Relaxed structures: Pd3Pb with Fe on 2 of 15 Pd sites and Sn on 1 of 5 Pb sites

The cell and atoms relaxed within their starting symmetry. The learned potential PET-MAD chose the sites of any additives.

The crystal (Fe2Pb4Pd13Sn), relaxed in r2SCAN:
20
Lattice="5.7356 -0.0319 -0.0153 -0.039 7.0017 0.0567 -2.8771 -2.2513 8.2539" pbc="T T T"
Pb 5.693 0.069 0.036
Pd 1.411 4.696 0.784
Pd 4.281 4.697 0.753
Pd -0.025 2.389 1.689
Pb 2.85 2.35 1.662
Pd 1.433 0.018 2.476
Pd 4.278 0.009 2.455
Pb 0.016 4.68 3.3
Pd 2.897 4.641 3.383
Pd 1.422 2.305 4.258
Pd -1.442 2.374 4.287
Pb 2.82 -0.041 4.922
Pd -0.076 -0.075 4.961
Fe -1.479 4.598 5.891
Pd 1.407 4.612 5.868
Sn -0.008 2.361 6.638
Fe 2.92 2.465 6.628
Pd -1.487 0.136 7.37
Pd 1.401 0.148 7.364
Pd -0.117 4.752 8.226
